Relaxed surfaces of Zr3Sc2N4 (Immm)

Miller indices refer to the conventional cell with roughly a = 3.2 Å, b = 4.6 Å, c = 16.1 Å. A slab's termination, or an adsorbate's site, needn't be the most stable one. Unless it was free, the lattice is the bulk crystal's, which may come from another functional.

A (105) slab (20 N, 10 Sc and 15 Zr atoms), relaxed in r2SCAN:
45
Lattice="4.4766 0 0 -2.2383 11.4914 0 0 0 24.3546" pbc="T T F"
N 0 2.288 7.536
Zr 0 4.439 7.528
N 2.238 4.607 7.49
N 2.238 9.194 7.587
N 0 11.469 7.65
Sc 0 0.042 7.703
Sc 2.238 2.271 7.68
Zr 2.238 6.89 7.686
Zr 0 9.334 7.703
Zr 0 2.31 9.832
N 2.238 2.302 9.849
N 0 0.009 9.853
Sc 2.238 0.053 9.914
Zr 2.238 4.628 9.885
Zr 0 6.991 9.936
N 2.238 6.965 9.889
Sc 2.238 9.23 9.921
N 0 9.259 9.857
Zr 0 0 12.095
N 2.238 9.246 12.147
N 2.238 0.027 12.155
Zr 2.238 2.365 12.177
N 2.238 4.702 12.2
N 0 6.974 12.207
Sc 2.238 6.97 12.168
Sc 0 9.25 12.187
Zr 0 4.729 12.26
Sc 2.238 4.676 14.441
Sc 0 6.99 14.433
Zr 2.238 9.229 14.419
Zr 2.238 0.101 14.47
Zr 0 2.419 14.522
N 2.238 2.427 14.506
N 0 4.72 14.502
N 2.238 6.962 14.497
N 0 9.255 14.466
Sc 2.238 2.458 16.675
Sc 0 4.687 16.652
N 2.238 4.752 16.705
Zr 2.238 6.886 16.651
Zr 0 9.331 16.669
Zr 0 0.29 16.827
N 0 2.442 16.819
N 0 7.027 16.768
N 2.238 0.122 16.864

A (010) slab (20 N, 10 Sc and 15 Zr atoms), relaxed in r2SCAN:
45
Lattice="3.2385 0 0 0 16.3097 0 0 0 23.9531" pbc="T T F"
N 1.619 1.66 7.498
Sc 0 3.175 7.539
N 1.619 4.97 7.467
N 1.619 11.34 7.467
Sc 0 13.135 7.539
N 1.619 14.65 7.498
Zr 0 6.388 7.572
Zr 0 9.921 7.572
Zr 0 0 7.749
N 0 3.298 9.701
N 0 6.478 9.714
N 0 9.832 9.714
N 0 13.011 9.701
Zr 1.619 1.754 9.764
Sc 1.619 4.876 9.751
Zr 1.619 8.155 9.802
Sc 1.619 11.434 9.751
Zr 1.619 14.556 9.764
Zr 0 0 11.977
N 1.619 1.666 11.977
Sc 0 3.278 11.977
N 1.619 4.861 11.977
Zr 0 6.404 11.977
Zr 0 9.906 11.977
N 1.619 11.449 11.977
Sc 0 13.032 11.977
N 1.619 14.644 11.977
Zr 1.619 1.754 14.189
Sc 1.619 4.876 14.203
N 0 6.478 14.239
Zr 1.619 8.155 14.151
N 0 9.832 14.239
Sc 1.619 11.434 14.203
Zr 1.619 14.556 14.189
N 0 3.298 14.252
N 0 13.011 14.252
Zr 0 0 16.204
Sc 0 3.175 16.414
Zr 0 6.388 16.381
Zr 0 9.921 16.381
Sc 0 13.135 16.414
N 1.619 1.66 16.455
N 1.619 4.97 16.486
N 1.619 11.34 16.486
N 1.619 14.65 16.455

A (011) slab (12 N, 6 Sc and 9 Zr atoms), relaxed in r2SCAN:
27
Lattice="3.2385 0 0 1.6193 8.4565 0 0 0 27.0266" pbc="T T F"
Zr 3.239 7.304 7.615
N 1.619 5.878 7.891
Sc 3.239 4.293 8.392
N 1.619 2.771 8.746
Zr 3.239 1.263 9.127
N 3.239 7.997 9.584
Sc 1.619 6.459 10.092
N 3.239 4.9 10.468
Zr 1.619 3.419 10.934
Zr 1.619 0.08 11.803
N 1.619 7.068 12.212
Sc 3.239 5.512 12.656
N 1.619 3.977 13.094
Zr 3.239 2.37 13.513
N 1.619 0.763 13.932
Sc 1.619 7.684 14.371
N 3.239 6.127 14.815
Zr 1.619 4.659 15.223
Zr 1.619 1.32 16.093
N 1.619 8.296 16.559
Sc 3.239 6.737 16.935
N 1.619 5.199 17.443
Zr 3.239 3.476 17.9
N 1.619 1.969 18.281
Sc 3.239 0.447 18.634
N 3.239 7.318 19.136
Zr 1.619 5.892 19.412

A (107) slab (24 N, 12 Sc and 18 Zr atoms), relaxed in r2SCAN:
54
Lattice="4.4766 0 0 -2.2383 13.9635 0 0 0 25.9995" pbc="T T F"
N 0 4.451 7.472
Sc 2.238 4.495 7.516
Zr 0 6.527 7.844
N 2.238 6.558 7.8
Zr 2.238 8.752 8.402
N 2.239 10.994 8.685
Zr 0 11.075 8.82
N 0 13.176 9.125
Sc 2.238 13.207 9.188
N 0 1.442 9.427
Sc 2.238 1.399 9.518
Zr 0 3.625 9.468
N 2.238 3.715 9.551
Zr 2.238 6.092 10.148
Zr 0 8.407 10.62
N 2.238 8.394 10.577
N 0 10.645 10.939
Sc 2.238 10.619 11.003
N 2.238 12.848 11.322
Sc 0 12.872 11.397
N 2.238 1.154 11.647
Zr 0 1.11 11.658
Zr 2.238 3.443 12.006
N 2.238 5.736 12.403
Zr 0 5.746 12.457
N 0 7.986 12.826
Sc 2.238 7.985 12.79
Sc 0 10.246 13.209
N 2.238 10.245 13.174
Zr 2.238 12.485 13.543
N 0 12.495 13.596
Zr 2.238 0.825 13.994
Zr 0 3.158 14.341
N 2.238 3.113 14.352
Sc 2.238 5.359 14.603
N 0 5.383 14.677
Sc 0 7.612 14.996
N 2.238 7.586 15.061
N 0 9.837 15.422
Zr 2.238 9.824 15.38
Zr 0 12.139 15.852
N 2.238 0.553 16.449
Zr 0 0.642 16.532
Sc 2.238 2.869 16.481
N 0 2.825 16.572
Sc 0 5.024 16.812
N 2.238 5.055 16.874
Zr 2.238 7.156 17.18
N 0 7.237 17.314
Zr 0 9.478 17.598
N 0 11.673 18.199
Zr 2.238 11.704 18.156
Sc 0 13.736 18.484
N 2.238 13.78 18.527

A (012) slab (24 N, 12 Sc and 18 Zr atoms), relaxed in r2SCAN:
54
Lattice="3.2385 0 0 0 18.6055 0 0 0 27.0545" pbc="T T F"
Zr 0 9.717 7.644
N 0 13.629 8.219
N 1.619 8.436 8.274
Sc 0 17.914 8.297
Zr 1.619 12.426 8.493
N 1.619 16.65 8.911
Sc 0 7.053 9.163
N 0 10.868 9.391
Zr 1.619 1.818 9.51
Zr 0 15.181 9.56
N 1.619 5.709 9.852
N 0 0.419 10.151
Sc 1.619 9.532 10.274
Zr 0 4.37 10.597
Sc 1.619 17.576 10.936
N 0 8.143 11.044
N 1.619 2.854 11.404
Zr 0 11.994 11.381
N 0 16.173 11.671
Zr 1.619 6.834 11.867
Sc 0 1.464 12.153
N 1.619 10.692 12.157
Zr 1.619 14.679 12.342
N 1.619 0.033 12.909
Sc 0 9.293 12.992
N 0 13.237 13.231
Zr 1.619 3.848 13.45
Zr 0 17.303 13.605
N 1.619 7.914 13.823
N 0 2.512 14.146
Sc 1.619 11.858 14.062
Zr 0 6.472 14.713
Sc 1.619 1.082 14.902
N 0 10.459 14.898
Zr 0 14.317 15.188
N 1.619 4.978 15.383
Zr 1.619 9.157 15.673
N 0 18.296 15.65
N 1.619 13.008 16.011
Sc 0 3.574 16.118
Zr 1.619 16.781 16.457
Sc 0 11.619 16.78
N 1.619 2.126 16.903
N 0 15.442 17.202
Zr 0 0.727 17.544
Zr 1.619 5.97 17.495
N 1.619 10.283 17.664
Sc 1.619 14.097 17.891
N 0 4.501 18.144
Zr 0 8.725 18.561
Sc 1.619 3.237 18.757
N 1.619 7.522 18.836
N 0 12.714 18.781
Zr 1.619 11.434 19.41

A (107) slab (48 N, 24 Sc and 36 Zr atoms), relaxed in r2SCAN:
108
Lattice="8.9531 0 0 -2.2383 13.9635 0 0 0 26.348" pbc="T T F"
Zr -0.001 0.238 7.639
N 0 2.263 7.879
Zr 2.359 2.428 8.04
Zr 6.593 2.427 8.041
N 4.476 2.47 7.984
N 2.231 4.501 8.331
N 6.721 4.501 8.332
Sc -0.001 4.52 8.385
Sc 4.477 4.602 8.436
N -0.001 6.775 8.588
N 4.477 6.81 8.614
Sc 2.232 6.743 8.737
Sc 6.721 6.746 8.74
Zr 0.004 8.88 8.918
Zr 4.473 8.905 8.945
N 2.233 9.053 8.913
N 6.72 9.059 8.927
Zr 2.234 11.249 9.504
Zr 6.722 11.247 9.473
N 6.715 13.588 9.702
N 2.236 13.528 9.812
Zr 0.05 13.596 9.8
Zr 4.424 13.592 9.799
N 2.278 1.906 10.109
N 6.675 1.907 10.109
Sc -0.001 1.89 10.171
Sc 4.477 1.869 10.193
N 0 4.13 10.492
N 4.477 4.171 10.537
Sc 2.243 4.191 10.586
Sc 6.71 4.192 10.586
Zr 0 6.409 10.856
N 2.235 6.406 10.875
Zr 4.476 6.436 10.891
N 6.718 6.408 10.876
Zr 2.205 8.686 11.3
Zr 6.748 8.693 11.298
N 2.235 10.983 11.688
Zr 4.476 11.03 11.727
N 6.717 10.991 11.677
Zr -0.001 11.05 11.757
N 0.002 13.249 12.036
N 4.474 13.247 12.035
Sc 6.719 13.244 11.982
Sc 2.233 13.238 12.072
N 0 1.518 12.369
Sc 2.241 1.514 12.409
N 4.476 1.525 12.392
Sc 6.711 1.517 12.402
Zr 0.001 3.741 12.687
Zr 4.476 3.758 12.715
N 2.236 3.759 12.766
N 6.718 3.761 12.767
Zr 2.206 6.075 13.175
Zr 6.747 6.079 13.173
N 2.236 8.393 13.581
Zr 4.478 8.396 13.633
N 6.717 8.395 13.582
Zr -0.001 8.413 13.661
Sc 2.242 10.637 13.946
Sc 6.712 10.64 13.939
N 0 10.636 13.979
N 4.478 10.629 13.956
N 2.24 12.871 14.313
Sc 4.482 12.879 14.276
N 6.713 12.868 14.312
Sc -0.004 12.874 14.366
Zr 0.001 1.104 14.591
Zr 4.477 1.124 14.621
N 2.236 1.163 14.671
N 6.718 1.171 14.66
Zr 2.205 3.461 15.05
Zr 6.748 3.468 15.048
Zr 0 5.745 15.492
N 2.235 5.746 15.472
Zr 4.477 5.718 15.457
N 6.718 5.748 15.473
Sc 2.243 7.962 15.762
N 4.476 7.983 15.811
Sc 6.71 7.963 15.762
N 0 8.024 15.856
N 2.279 10.247 16.239
N 6.675 10.248 16.239
Sc 0.001 10.264 16.177
Sc 4.477 10.285 16.155
Zr 2.29 12.526 16.549
Zr 6.665 12.522 16.548
N 4.479 12.59 16.536
N 0 12.529 16.646
Zr 6.72 0.905 16.844
Zr 2.231 0.907 16.875
N 2.234 3.095 17.421
N 6.72 3.101 17.435
Zr 4.48 3.249 17.403
Zr -0.004 3.273 17.43
Sc 2.232 5.408 17.608
Sc 6.721 5.411 17.611
N 4.476 5.344 17.734
N 0.001 5.379 17.76
Sc 4.476 7.552 17.912
Sc 0.001 7.634 17.963
N 2.232 7.653 18.016
N 6.722 7.652 18.017
Zr 2.36 9.727 18.307
Zr 6.595 9.726 18.308
N 4.477 9.684 18.364
N 0 9.891 18.469
Zr 0.001 11.916 18.709

A (103) slab (32 N, 16 Sc and 24 Zr atoms), relaxed in r2SCAN:
72
Lattice="4.4766 0 0 0 18.9842 0 0 0 26.1291" pbc="T T F"
Zr 0 18.613 7.64
Zr 0 6.904 7.983
N 2.238 6.982 8.04
N 0 16.615 8.025
Zr 2.238 16.508 8.14
N 0 4.932 8.57
Sc 2.238 4.93 8.731
N 2.238 14.456 8.661
Sc 0 14.47 8.788
N 2.238 2.782 9.241
Sc 0 2.852 9.279
N 0 12.306 9.272
Sc 2.238 12.361 9.334
N 0 0.61 9.617
Zr 2.238 0.707 9.72
N 2.238 10.164 9.752
Zr 0 10.268 9.783
Zr 2.238 7.894 10.066
Zr 0 17.288 10.347
Zr 0 5.555 10.804
N 2.238 5.564 10.789
N 0 15.038 10.884
Zr 2.238 15.052 10.874
N 0 3.325 11.379
Sc 2.238 3.367 11.429
N 2.238 12.845 11.438
Sc 0 12.892 11.48
Sc 0 1.136 11.945
N 2.238 1.142 11.929
N 0 10.658 11.932
Sc 2.238 10.642 11.974
N 2.238 8.449 12.438
Zr 0 8.483 12.513
N 0 17.952 12.546
Zr 2.238 17.995 12.59
Zr 2.238 6.184 13.006
Zr 0 15.663 13.123
Zr 0 3.852 13.54
N 2.238 3.894 13.583
Zr 2.238 13.364 13.616
N 0 13.398 13.691
N 0 1.72 14.2
Sc 2.238 1.726 14.184
Sc 0 11.204 14.155
N 2.238 11.188 14.198
Sc 2.238 8.955 14.649
N 0 9.001 14.691
Sc 0 18.48 14.7
N 2.238 18.522 14.75
N 2.238 6.808 15.245
Zr 0 6.794 15.255
N 0 16.283 15.34
Zr 2.238 16.292 15.325
Zr 2.238 4.559 15.782
Zr 0 13.953 16.063
Zr 2.238 11.579 16.346
Zr 0 2.156 16.409
N 0 11.683 16.378
N 2.238 2.253 16.513
Sc 0 9.485 16.796
Sc 2.238 0.011 16.85
N 0 0.081 16.888
N 2.238 9.541 16.857
Sc 2.238 7.377 17.341
Sc 0 16.917 17.398
N 0 7.391 17.469
N 2.238 16.915 17.559
Zr 0 5.338 17.989
N 2.238 5.232 18.104
N 0 14.865 18.089
Zr 2.238 14.942 18.146
Zr 2.238 3.233 18.489
